Relaxed structures from a DFT study of these cases:
- an O vacancy with added F near the interface of amorphous HfO2 on amorphous In3GaZn2O8
- an O vacancy near the interface of amorphous HfO2 on amorphous In3GaZn2O8

They can include metastable forms and reference structures, such as a clean host or a free molecule. Learned potentials proposed many of the starting structures, and made any amorphous part.

A periodic cell (Ga10Hf40In30O159Zn20, charge +2), relaxed in HSE06:
259
Lattice="11 0 0 0 11 0 0 0 26.6804" pbc="T T T"
O 4.322 5.781 0.34
In 1.712 9.243 0.28
O 5.046 0.02 0.536
O 3.475 8.29 0.731
Ga 0.824 4.072 0.765
O 10.501 5.391 0.923
In 9.639 1.816 0.963
Zn 5.067 1.879 1.115
O 0.402 7.782 1.122
O 7.023 5.305 1.439
Zn 6.894 7.393 1.439
O 7.428 9.676 1.484
O 8.85 7.354 1.569
In 9.61 9.394 1.802
In 1.902 0.945 1.941
O 0.591 2.582 1.914
O 0.696 10.214 1.911
O 1.932 5.06 1.984
In 4.848 9.523 1.981
In 3.657 6.528 2.128
Zn 7.212 0.406 2.342
O 3.56 2.155 2.447
In 8.889 5.276 2.362
Ga 0.728 6.46 2.411
O 9.233 0.411 2.486
O 6.442 2.284 2.521
Zn 5.922 4.132 2.453
O 9.176 3.22 2.795
O 5.377 7.63 2.777
O 3.109 10.416 2.94
Zn 3.017 3.82 3.284
O 2.109 7.36 3.281
O 4.601 5.042 3.468
O 5.762 10.702 3.582
O 10.486 5.975 3.667
In 1.527 9.255 3.705
Zn 4.207 0.854 3.86
O 10.25 9.104 3.901
Zn 7.759 2.464 3.971
In 10.995 3.371 4.018
O 0.651 1.3 4.32
O 7.89 5.64 4.262
In 9.937 0.13 4.517
In 5.763 6.585 4.683
In 9.226 7.397 4.685
O 1.847 3.984 4.782
O 8 0.688 4.936
O 7.269 8.101 4.91
In 6.627 9.941 5.356
O 3.47 1.324 5.531
O 7.059 3.118 5.692
O 9.793 3.684 5.673
O 3.822 6.912 5.698
O 1.845 9.322 5.76
Ga 8.09 4.675 5.876
In 1.521 1.118 6.249
In 2.607 5.256 6.228
O 6.321 5.532 6.393
O 4.742 9.715 6.369
O 10.633 0.036 6.537
Ga 3.345 8.477 6.527
O 9.901 7.908 6.572
Ga 4.261 0.418 6.93
In 7.641 1.446 6.914
Zn 5.514 3.614 6.901
Zn 0.298 9.177 6.965
O 7.479 10.386 7.231
O 5.587 1.572 7.43
O 3.836 4.266 7.528
O 8.805 5.313 7.494
O 1.025 5.492 7.499
In 10.571 3.966 7.672
O 2.744 0.298 7.946
O 0.838 2.234 7.931
Ga 9.174 7.039 7.972
O 9.048 2.299 8.115
Zn 6.415 6.068 8.208
O 2.811 8.108 8.266
In 10.308 0.59 8.573
O 7.579 7.59 8.812
O 6.346 4.083 8.857
O 0.452 9.764 8.867
Zn 1.492 6.707 8.966
In 7.096 9.724 9.132
Zn 2.191 1.914 9.308
O 10.439 7.013 9.327
Zn 5.463 1.328 9.421
In 2.583 9.771 9.526
In 4.321 4.484 9.563
O 5.07 10.362 9.598
In 8.021 3.328 9.782
O 10.037 4.232 9.805
O 7.305 1.185 9.86
O 4.019 2.456 9.894
O 5.32 6.447 9.871
O 9.062 10.046 9.862
O 2.679 5.702 10.275
Ga 10.511 8.793 10.282
O 10.454 1.19 10.53
O 2.356 0.434 10.751
Ga 9.817 5.886 10.803
O 1.322 8.123 10.756
In 7.058 7.109 11.007
O 1.696 2.994 11.171
O 8.025 5.283 11.212
In 3.833 7.183 11.163
O 6.761 9.174 11.339
In 8.594 0.573 11.366
O 9.208 7.65 11.376
In 10.656 3.041 11.536
Ga 5.175 10.143 11.504
O 3.615 9.139 11.601
Zn 0.79 0.372 11.817
O 8.561 2.696 11.793
In 3.537 1.953 11.906
O 4.064 4.099 12.104
In 2.052 4.803 12.128
O 5.413 0.895 12.232
O 10.908 5.225 12.196
O 10.769 9.723 12.191
O 5.478 6.761 12.586
In 1.373 8.338 12.812
Zn 8.066 4.2 12.916
O 10.928 1.559 13.103
O 2.647 6.596 13.201
In 9.226 8.71 13.163
Ga 5.034 5.091 13.265
O 8.254 0.057 13.478
O 2.652 1.06 13.59
O 6.375 3.946 13.759
O 5.219 9.935 13.755
O 10.783 7.467 13.904
O 1.262 3.926 14.013
Zn 5.911 8.115 13.975
Hf 6.288 0.531 14.129
O 7.772 7.806 14.166
Zn 3.358 10.398 14.314
O 9.21 4.593 14.431
Hf 0.008 5.556 14.418
Zn 9.814 0.695 14.53
Hf 1.185 2.02 14.689
O 2.277 8.77 14.67
O 4.396 5.283 15.017
O 5.129 1.821 15.196
O 0.499 10.912 15.34
Hf 3.173 6.991 15.356
O 10.329 2.295 15.604
Zn 8.321 6.683 15.582
Hf 5.829 3.843 15.746
O 4.925 8.009 15.662
O 1.524 5.915 15.857
O 6.657 10.705 16.021
O 7.532 2.527 16.153
O 2.431 2.36 16.297
O 10.027 5.935 16.277
O 3.212 10.701 16.276
Hf 9.219 3.808 16.416
O 7.053 5.299 16.352
Hf 1.393 9.729 16.664
Hf 4.184 1.303 16.946
O 7.649 7.873 17.077
Hf 5.864 8.95 17.185
O 4.726 3.398 17.346
O 2.51 7.856 17.261
Hf 7.713 0.889 17.433
O 10.817 8.326 17.355
O 0.076 4.029 17.54
O 9.409 10.682 17.575
Hf 0.655 6.462 17.666
Hf 1.922 3.345 17.957
O 8.581 4.566 18.192
O 5.899 1.246 18.315
O 9.197 2.053 18.274
Hf 7.091 6.009 18.344
Hf 9.038 8.802 18.33
O 5.346 7.41 18.387
O 1.283 10.727 18.417
O 4.536 9.908 18.461
O 7.228 10.003 18.596
O 3.329 1.973 18.738
O 2.144 5.193 18.702
Hf 10.466 0.559 19.211
O 0.856 2.144 19.156
O 5.952 4.852 19.344
Hf 3.626 8.146 19.381
Hf 5.232 3.036 19.491
Hf 10.011 3.664 19.451
O 10.666 5.859 19.466
O 8.353 7.17 19.483
O 1.489 7.72 19.71
O 10.019 9.517 19.945
Hf 2.468 0.703 20.133
Hf 5.861 10.674 20.078
O 6.817 2.461 20.505
Hf 1.505 5.793 20.649
O 3.611 6.558 20.629
O 4.489 1.033 20.731
O 9.808 1.932 20.701
O 8.672 4.508 20.707
O 2.696 9.722 20.702
O 5.029 9.011 20.884
O 0.615 0.186 20.987
O 0.449 4.01 21.036
O 4.277 3.695 21.163
Hf 9.286 6.335 21.152
Hf 0.695 9.077 21.187
O 7.276 10.631 21.427
O 2.271 1.936 21.742
O 0.098 6.993 21.847
Hf 7.482 3.496 22.025
Hf 0.277 2.152 22.105
O 8.039 7.602 22.1
Hf 4.377 5.508 22.243
O 6.393 5.205 22.406
O 2.245 5.656 22.533
Hf 3.883 9.138 22.617
Hf 4.141 2.156 22.682
Hf 8.199 9.515 22.689
O 1.95 8.572 22.805
O 10.219 9.404 22.78
O 4.19 0.037 23.122
O 8.846 5.339 23.059
O 6.186 2.355 23.252
O 8.903 2.61 23.273
O 4.781 7.377 23.257
O 4.027 4.06 23.645
O 0.584 0.688 23.716
O 0.419 3.26 23.824
Hf 7.263 6.575 23.815
Hf 1.352 6.878 23.849
O 7.281 8.629 24.279
O 8.618 10.903 24.252
O 3.209 1.828 24.573
Hf 9.709 4.222 24.568
Hf 7.537 1.69 24.676
Hf 10.515 10.249 24.692
O 3.745 9.201 24.845
O 6.135 0.189 24.944
O 10.932 5.919 24.905
O 5.754 5.82 25.017
O 2.81 6.319 25.048
O 0.598 8.513 25.24
Hf 4.126 0.117 25.28
Hf 1.163 1.908 25.265
O 8.013 3.509 25.46
O 8.431 6.219 25.474
Hf 3.841 4.344 25.62
Hf 4.492 7.402 25.621
Hf 7.299 9.9 26.096
O 10.851 0.568 26.19
O 10.579 3.122 26.211
O 9.3 9.148 26.219
O 2.149 3.519 26.281
Zn 6.751 4.679 26.319
O 5.254 3.197 26.419
Hf 10.024 7.112 26.374
O 2.378 0.294 26.513
O 7.96 0.967 26.621
O 6.047 8.309 26.571

A periodic cell (Ga10Hf40In30O159Zn20, charge +1, net moment 1 μB), relaxed in HSE06:
259
Lattice="11 0 0 0 11 0 0 0 26.6804" pbc="T T T"
O 4.329 5.79 0.33
In 1.716 9.249 0.265
O 5.054 0.025 0.529
O 3.474 8.293 0.723
Ga 0.828 4.076 0.756
O 10.507 5.395 0.914
In 9.644 1.819 0.956
Zn 5.074 1.883 1.107
O 0.406 7.788 1.116
O 7.032 5.308 1.429
Zn 6.901 7.396 1.427
O 7.432 9.675 1.475
O 8.855 7.355 1.567
In 9.613 9.396 1.793
In 1.908 0.946 1.93
O 0.6 2.587 1.91
O 0.7 10.218 1.899
O 1.939 5.064 1.971
In 4.854 9.52 1.963
In 3.663 6.53 2.117
Zn 7.219 0.41 2.319
O 3.566 2.155 2.435
Zn 5.936 4.129 2.438
In 8.897 5.271 2.352
Ga 0.732 6.461 2.399
O 9.24 0.41 2.481
O 6.449 2.283 2.518
O 9.181 3.212 2.782
O 5.382 7.628 2.766
O 3.115 10.415 2.924
Zn 3.026 3.821 3.268
O 2.114 7.361 3.268
O 4.612 5.036 3.448
O 5.768 10.701 3.56
O 10.494 5.97 3.655
In 1.531 9.255 3.689
Zn 4.213 0.849 3.845
O 10.256 9.096 3.888
Zn 7.77 2.447 3.97
In 0.008 3.355 4.008
O 0.661 1.284 4.312
O 7.899 5.618 4.251
In 9.943 0.118 4.514
In 5.772 6.566 4.67
In 9.233 7.385 4.671
O 1.858 3.98 4.764
O 8.006 0.67 4.933
O 7.277 8.086 4.879
In 6.628 9.924 5.327
O 3.471 1.316 5.513
O 7.076 3.089 5.692
O 9.808 3.665 5.658
O 3.831 6.889 5.671
O 1.852 9.301 5.741
Ga 8.102 4.651 5.866
In 1.528 1.093 6.249
In 2.621 5.234 6.224
O 4.74 9.701 6.327
O 6.332 5.509 6.376
O 10.643 0.007 6.526
Ga 3.355 8.455 6.503
O 9.906 7.89 6.558
Ga 4.266 0.4 6.904
In 7.641 1.406 6.927
Zn 5.528 3.582 6.89
Zn 0.314 9.148 6.956
O 7.447 10.346 7.21
O 5.587 1.547 7.42
O 3.857 4.244 7.513
O 8.818 5.288 7.477
O 1.04 5.463 7.493
In 10.58 3.937 7.67
O 2.759 0.273 7.928
O 0.85 2.208 7.925
Ga 9.173 7.018 7.955
O 9.07 2.266 8.092
Zn 6.423 6.024 8.198
O 2.852 8.081 8.242
In 10.319 0.544 8.57
O 6.363 4.04 8.839
O 7.572 7.549 8.785
O 0.51 9.734 8.844
Zn 1.522 6.684 8.959
In 7.079 9.681 9.116
Zn 2.174 1.879 9.327
O 10.447 6.964 9.296
Zn 5.459 1.28 9.42
In 2.641 9.746 9.519
In 4.341 4.439 9.555
O 5.05 10.332 9.633
O 9.096 9.971 9.739
O 7.323 1.125 9.782
In 8.03 3.267 9.775
O 10.039 4.17 9.8
O 4.019 2.419 9.885
O 5.332 6.4 9.863
O 2.704 5.65 10.249
Ga 10.552 8.745 10.225
O 10.445 1.143 10.531
O 2.351 0.399 10.749
O 1.365 8.04 10.689
Ga 9.819 5.828 10.775
In 7.067 7.06 10.996
O 1.678 2.936 11.177
O 8.026 5.227 11.196
In 3.851 7.144 11.153
In 8.575 0.46 11.325
O 9.214 7.594 11.329
O 6.758 9.125 11.296
In 10.631 2.976 11.575
O 3.618 9.101 11.609
Ga 5.194 10.12 11.574
Zn 0.789 0.352 11.845
O 8.526 2.625 11.795
In 3.552 1.919 11.902
O 4.078 4.07 12.089
In 2.055 4.765 12.091
O 10.848 9.643 12.119
O 5.447 0.909 12.244
O 10.902 5.166 12.171
O 5.506 6.744 12.585
In 1.436 8.296 12.754
Zn 8.039 4.147 12.914
O 2.683 6.567 13.147
In 9.292 8.65 13.1
O 10.876 1.491 13.16
Ga 5.014 5.083 13.267
O 2.659 1.007 13.567
O 5.24 9.932 13.718
O 6.372 3.99 13.809
O 10.826 7.406 13.838
O 1.292 3.905 13.958
Zn 5.922 8.112 13.975
O 7.804 7.885 14.175
Hf 6.176 0.63 14.252
Zn 3.367 10.358 14.347
O 9.188 4.583 14.413
Hf 0.003 5.503 14.383
O 2.265 8.753 14.641
Zn 9.844 0.75 14.724
Hf 1.239 2.011 14.696
O 8.03 0.439 15.037
O 4.349 5.31 15.006
O 5.029 1.979 15.148
Hf 3.149 7.002 15.355
O 0.527 10.952 15.388
O 10.456 2.445 15.65
Zn 8.307 6.73 15.594
O 4.912 8.005 15.652
Hf 5.782 3.934 15.801
O 1.509 5.894 15.828
O 10.012 5.937 16.242
O 5.916 10.876 16.228
O 2.449 2.366 16.283
O 7.459 2.743 16.284
O 3.142 10.706 16.298
Hf 9.229 3.844 16.43
O 6.96 5.447 16.375
Hf 1.38 9.732 16.699
Hf 4.297 1.217 16.947
O 7.615 7.94 17.066
Hf 7.74 0.887 17.214
O 2.484 7.85 17.248
Hf 5.793 8.961 17.205
O 4.674 3.409 17.383
O 10.788 8.299 17.363
O 0.11 4.115 17.595
Hf 0.635 6.421 17.64
O 9.431 10.7 17.562
Hf 1.981 3.336 17.939
O 9.193 2.08 18.196
O 8.598 4.653 18.194
Hf 9.029 8.828 18.32
O 5.979 1.309 18.351
Hf 7.075 6.049 18.356
O 5.297 7.436 18.425
O 4.489 9.955 18.515
O 7.212 10.042 18.502
O 1.266 10.697 18.46
O 3.348 1.922 18.72
O 2.159 5.208 18.708
O 0.866 2.146 19.123
Hf 10.447 0.587 19.194
O 5.961 4.862 19.345
Hf 10.013 3.69 19.429
Hf 3.615 8.185 19.423
Hf 5.246 3.038 19.481
O 10.668 5.899 19.489
O 8.345 7.214 19.488
O 1.499 7.754 19.746
O 10.002 9.543 19.949
Hf 5.894 10.738 20.035
Hf 2.47 0.708 20.121
O 6.813 2.488 20.549
Hf 1.51 5.81 20.637
O 4.504 1.056 20.741
O 9.802 1.96 20.67
O 8.683 4.528 20.712
O 3.614 6.589 20.656
O 2.695 9.749 20.745
O 5.044 9.062 20.896
O 0.602 0.216 20.986
O 0.454 4.015 21.021
Hf 9.29 6.358 21.14
O 4.272 3.715 21.159
Hf 0.687 9.104 21.188
O 7.314 10.647 21.382
O 2.274 1.947 21.735
O 0.095 7.006 21.866
Hf 7.489 3.527 22.034
Hf 0.278 2.166 22.079
O 8.04 7.62 22.102
Hf 4.375 5.517 22.241
O 6.392 5.234 22.402
O 2.24 5.657 22.53
Hf 3.889 9.162 22.61
Hf 4.146 2.172 22.666
Hf 8.197 9.535 22.673
O 1.948 8.586 22.813
O 10.213 9.418 22.781
O 4.198 0.056 23.127
O 8.843 5.353 23.066
O 6.189 2.382 23.272
O 8.912 2.619 23.271
O 4.779 7.395 23.268
O 4.028 4.071 23.644
O 0.583 0.695 23.711
O 0.424 3.267 23.812
Hf 7.262 6.597 23.81
Hf 1.348 6.888 23.83
O 8.617 10.918 24.246
O 7.273 8.653 24.27
O 3.208 1.843 24.567
Hf 9.72 4.227 24.557
Hf 7.541 1.706 24.674
Hf 10.512 10.26 24.686
O 3.742 9.221 24.85
O 6.139 0.205 24.94
O 10.932 5.928 24.9
O 5.755 5.828 25.009
O 2.807 6.327 25.043
O 0.591 8.521 25.237
Hf 4.13 0.135 25.271
Hf 1.167 1.916 25.251
O 8.026 3.522 25.462
O 8.424 6.25 25.476
Hf 3.843 4.353 25.614
Hf 4.488 7.412 25.602
Hf 7.296 9.907 26.086
O 10.854 0.577 26.185
O 10.587 3.127 26.205
O 9.299 9.158 26.214
O 2.153 3.526 26.275
Zn 6.756 4.694 26.305
O 5.259 3.207 26.418
Hf 10.027 7.121 26.364
O 2.382 0.304 26.507
O 7.96 0.976 26.624
O 6.045 8.317 26.566

A periodic cell (Ga10Hf40In30O159Zn20, charge -1, net moment 1 μB), relaxed in HSE06:
259
Lattice="11 0 0 0 11 0 0 0 26.6804" pbc="T T T"
O 4.319 5.769 0.312
In 1.715 9.244 0.275
O 5.05 0.003 0.513
O 3.478 8.28 0.711
Ga 0.818 4.067 0.75
O 10.491 5.379 0.887
In 9.634 1.809 0.955
Zn 5.077 1.869 1.093
O 0.414 7.758 1.099
O 7.012 5.297 1.423
Zn 6.899 7.395 1.424
O 8.856 7.345 1.545
O 7.433 9.661 1.464
In 9.626 9.381 1.806
O 0.584 2.574 1.885
O 0.713 10.187 1.91
In 1.885 0.934 1.977
O 1.931 5.046 1.973
In 4.845 9.514 1.972
In 3.671 6.507 2.107
In 8.889 5.268 2.334
Zn 7.234 0.376 2.355
O 3.562 2.15 2.414
Ga 0.742 6.456 2.404
O 9.25 0.394 2.48
O 6.44 2.258 2.512
Zn 5.952 4.113 2.478
O 9.168 3.209 2.757
O 5.383 7.617 2.758
O 3.121 10.405 2.953
Zn 3.021 3.8 3.291
O 2.132 7.347 3.264
O 4.602 5.026 3.453
O 10.502 5.933 3.65
O 5.781 10.678 3.568
Zn 4.248 0.863 3.825
In 1.565 9.233 3.765
O 10.281 9.072 3.896
Zn 7.789 2.421 3.955
In 10.987 3.391 4.004
O 7.89 5.612 4.228
O 0.676 1.313 4.298
In 9.984 0.103 4.537
In 5.771 6.556 4.678
In 9.248 7.372 4.695
O 1.857 3.948 4.799
O 8.033 0.649 4.927
O 7.277 8.063 4.908
In 6.65 9.91 5.354
O 3.508 1.387 5.475
O 7.067 3.069 5.66
O 9.783 3.658 5.666
O 3.868 6.869 5.747
Ga 8.083 4.644 5.844
O 1.897 9.163 5.827
In 1.538 1.276 6.247
In 2.631 5.215 6.253
O 4.748 9.734 6.339
O 6.32 5.461 6.367
O 10.711 0.055 6.56
O 9.902 7.953 6.568
Ga 3.433 8.432 6.599
Ga 4.284 0.456 6.862
In 7.658 1.413 6.908
Zn 5.524 3.563 6.875
Zn 0.335 9.183 6.983
O 7.453 10.363 7.235
O 8.798 5.353 7.432
O 5.612 1.556 7.45
O 3.848 4.189 7.526
O 1.002 5.488 7.458
In 10.514 3.967 7.694
O 2.758 0.402 7.858
Ga 9.122 7.094 7.949
O 0.845 2.307 7.951
O 9.052 2.257 8.12
Zn 6.514 5.978 8.19
O 3.072 8.123 8.424
In 10.3 0.521 8.618
O 6.415 3.992 8.842
O 7.533 7.583 8.772
O 0.615 9.716 8.883
Zn 1.346 6.53 9.028
In 7.116 9.73 9.166
O 10.373 6.974 9.295
Zn 2.137 2.055 9.381
In 2.699 9.986 9.43
Zn 5.487 1.284 9.456
In 4.412 4.406 9.564
O 4.956 10.371 9.64
O 9.169 9.945 9.684
In 8.039 3.19 9.836
O 9.996 4.208 9.819
O 5.36 6.356 9.793
O 7.338 1.028 9.89
O 4.044 2.424 9.923
O 2.728 5.55 10.162
Ga 10.598 8.727 10.24
In 3.699 7.377 10.452
O 10.405 1.182 10.555
O 2.347 0.517 10.748
O 1.375 7.74 10.689
Ga 9.753 5.881 10.819
In 6.995 7.071 11.069
O 1.655 3.003 11.185
O 7.981 5.256 11.224
O 6.641 9.113 11.211
O 9.173 7.648 11.346
In 8.601 0.394 11.507
In 10.617 3.021 11.616
O 3.519 9.08 11.578
Ga 5.109 10.108 11.591
Zn 0.779 0.374 11.826
In 3.543 1.961 11.946
O 8.52 2.647 11.851
O 0.042 9.598 11.971
O 4.043 4.076 12.139
In 2.06 4.845 12.067
O 10.888 5.217 12.165
O 5.405 0.901 12.261
O 5.383 6.797 12.542
In 1.46 8.264 12.74
Zn 8.066 4.206 12.938
In 9.203 8.896 13.03
O 10.866 1.492 13.162
Ga 5.005 5.151 13.232
O 2.299 6.45 13.447
O 2.633 1.031 13.592
O 5.186 9.914 13.7
O 6.376 4.067 13.79
O 10.716 7.556 13.858
O 1.233 3.914 13.953
Zn 5.872 8.078 13.96
O 7.759 7.872 14.081
Hf 6.172 0.59 14.242
O 9.253 4.668 14.399
Hf 0.079 5.663 14.36
Zn 3.329 10.374 14.36
Zn 9.815 0.725 14.699
Hf 1.194 2.063 14.687
O 2.255 8.765 14.689
O 4.353 5.341 14.998
O 8.003 0.481 15.122
O 5.068 1.996 15.114
Hf 3.115 6.982 15.386
O 0.49 10.952 15.396
Zn 8.338 6.789 15.505
O 10.405 2.43 15.661
O 4.883 8.014 15.66
Hf 5.803 3.967 15.764
O 1.516 5.862 15.944
O 10.029 6.007 16.247
O 5.863 10.869 16.212
O 2.438 2.401 16.267
O 7.478 2.805 16.299
O 6.988 5.48 16.337
O 3.113 10.749 16.314
Hf 9.252 3.917 16.376
Hf 1.364 9.749 16.674
Hf 4.291 1.264 16.906
O 7.611 7.961 17.043
Hf 7.743 0.932 17.212
Hf 5.78 8.966 17.185
O 4.682 3.427 17.348
O 2.487 7.862 17.31
O 10.785 8.33 17.381
O 0.08 4.116 17.599
O 9.424 10.713 17.568
Hf 0.613 6.455 17.68
Hf 1.951 3.35 17.925
O 8.599 4.663 18.176
O 5.955 1.323 18.327
O 9.163 2.066 18.251
Hf 7.084 6.059 18.314
Hf 9.008 8.847 18.306
O 5.291 7.436 18.414
O 4.476 9.94 18.519
O 7.199 10.058 18.494
O 1.255 10.704 18.463
O 3.335 1.949 18.703
O 2.145 5.196 18.741
O 0.847 2.15 19.117
Hf 10.432 0.584 19.2
O 5.963 4.871 19.307
Hf 5.237 3.054 19.448
Hf 9.988 3.68 19.419
Hf 3.585 8.175 19.375
O 10.648 5.885 19.505
O 8.343 7.219 19.471
O 1.457 7.736 19.744
O 9.98 9.545 19.955
Hf 5.88 10.733 20.019
Hf 2.462 0.702 20.087
O 6.794 2.494 20.535
Hf 1.491 5.797 20.647
O 4.489 1.052 20.721
O 9.793 1.952 20.691
O 8.661 4.525 20.701
O 3.594 6.604 20.654
O 2.684 9.734 20.72
O 5.048 9.066 20.895
O 0.604 0.209 20.984
O 0.435 4.009 21.028
O 4.265 3.72 21.137
Hf 9.274 6.353 21.129
Hf 0.675 9.101 21.177
O 7.303 10.653 21.373
O 2.27 1.945 21.712
O 0.075 6.997 21.875
Hf 7.475 3.521 22.024
Hf 0.28 2.16 22.073
O 8.026 7.619 22.089
Hf 4.366 5.517 22.222
O 6.382 5.231 22.388
O 2.233 5.651 22.531
Hf 4.135 2.165 22.643
Hf 3.885 9.154 22.584
Hf 8.189 9.536 22.657
O 1.94 8.582 22.798
O 10.206 9.413 22.773
O 4.182 0.049 23.111
O 8.828 5.346 23.056
O 6.175 2.374 23.257
O 8.893 2.617 23.271
O 4.776 7.388 23.257
O 4.019 4.066 23.622
O 0.579 0.687 23.709
O 0.413 3.258 23.806
Hf 7.252 6.595 23.801
Hf 1.338 6.89 23.824
O 8.61 10.917 24.231
O 7.268 8.653 24.253
O 3.199 1.84 24.55
Hf 9.709 4.219 24.551
Hf 7.526 1.702 24.668
Hf 10.502 10.25 24.682
O 3.743 9.212 24.835
O 6.128 0.196 24.925
O 10.922 5.921 24.884
O 5.748 5.816 24.996
O 2.8 6.324 25.03
O 0.587 8.514 25.23
Hf 4.117 0.127 25.26
Hf 1.158 1.901 25.255
O 8.01 3.521 25.456
O 8.417 6.249 25.459
Hf 3.835 4.336 25.593
Hf 4.481 7.404 25.593
Hf 7.288 9.902 26.08
O 10.844 0.56 26.181
O 10.573 3.11 26.186
O 9.29 9.148 26.197
O 2.137 3.531 26.253
Zn 6.732 4.68 26.306
O 5.25 3.175 26.377
Hf 10.023 7.114 26.354
O 2.376 0.302 26.497
O 6.051 8.295 26.542
O 7.953 0.967 26.604
